Relaxed crystal structures

Ca2Al3Ge (R-3m), relaxed in r2SCAN:
{"group": "R-3m", "cell": {"a": 5.512, "c": 14.13}, "sites": [["Ca", "6c", 0, 0, 0.3761], ["Al", "9d", 0.5, 0, 0.5], ["Ge", "3a", 0, 0, 0]]}

Ca2Al3Ge (Cm), relaxed in r2SCAN:
{"group": "Cm", "cell": {"a": 11.185, "b": 4.445, "c": 7.261, "beta": 132.89}, "sites": [["Ca", "2a", 0.55, 0, 0.3], ["Ca", "2a", 0.4306, 0, 0.6862], ["Ge", "2a", 0.1477, 0, 0.1019], ["Al", "2a", 0.1548, 0, 0.7373], ["Al", "2a", 0.8282, 0, 0.2586], ["Al", "2a", 0.8279, 0, 0.8829]]}

Sr2Al3Ge (Cm), relaxed in r2SCAN:
{"group": "Cm", "cell": {"a": 12.152, "b": 4.498, "c": 7.632, "beta": 133.68}, "sites": [["Sr", "2a", 0.55, 0, 0.3], ["Sr", "2a", 0.4354, 0, 0.7123], ["Ge", "2a", 0.1782, 0, 0.1248], ["Al", "2a", 0.1464, 0, 0.7379], ["Al", "2a", 0.8405, 0, 0.2793], ["Al", "2a", 0.8026, 0, 0.8855]]}

Sr2Al3Ge (R-3m), relaxed in r2SCAN:
{"group": "R-3m", "cell": {"a": 5.679, "c": 14.75}, "sites": [["Sr", "6c", 0, 0, 0.3746], ["Al", "9d", 0.5, 0, 0.5], ["Ge", "3a", 0, 0, 0]]}

La2Ni3Ge (P-6m2), relaxed in r2SCAN:
{"group": "P-6m2", "cell": {"a": 4.121, "c": 8.211}, "sites": [["La", "2g", 0, 0, 0.2442], ["Ni", "1c", "1/3", "2/3", 0], ["Ni", "1d", "1/3", "2/3", 0.5], ["Ni", "1e", "2/3", "1/3", 0], ["Ge", "1f", "2/3", "1/3", 0.5]]}

La2Ni3Ge (R-3m), relaxed in r2SCAN:
{"group": "R-3m", "cell": {"a": 5.44, "c": 12.25}, "sites": [["La", "6c", 0, 0, 0.3767], ["Ni", "9d", 0.5, 0, 0.5], ["Ge", "3a", 0, 0, 0]]}

Co3Ga2Ge (Cmmm), no spin, relaxed in r2SCAN:
{"group": "Cmmm", "cell": {"a": 4.079, "b": 12.359, "c": 2.763}, "sites": [["Co", "2a", 0, 0, 0], ["Co", "4i", 0, 0.344, 0], ["Ga", "4j", 0, 0.1725, 0.5], ["Ge", "2c", 0.5, 0, 0.5]]}

W2Al3Ge (C2), relaxed in r2SCAN:
{"group": "C2", "cell": {"a": 4.89, "b": 8.327, "c": 5.023, "beta": 118.3}, "sites": [["W", "2a", 0, 0, 0], ["Ge", "2a", 0, 0.3349, 0], ["Al", "2a", 0, 0.6624, 0], ["W", "2b", 0, 0.7619, 0.5], ["Al", "2b", 0, 0.0981, 0.5], ["Al", "2b", 0, 0.4277, 0.5]]}
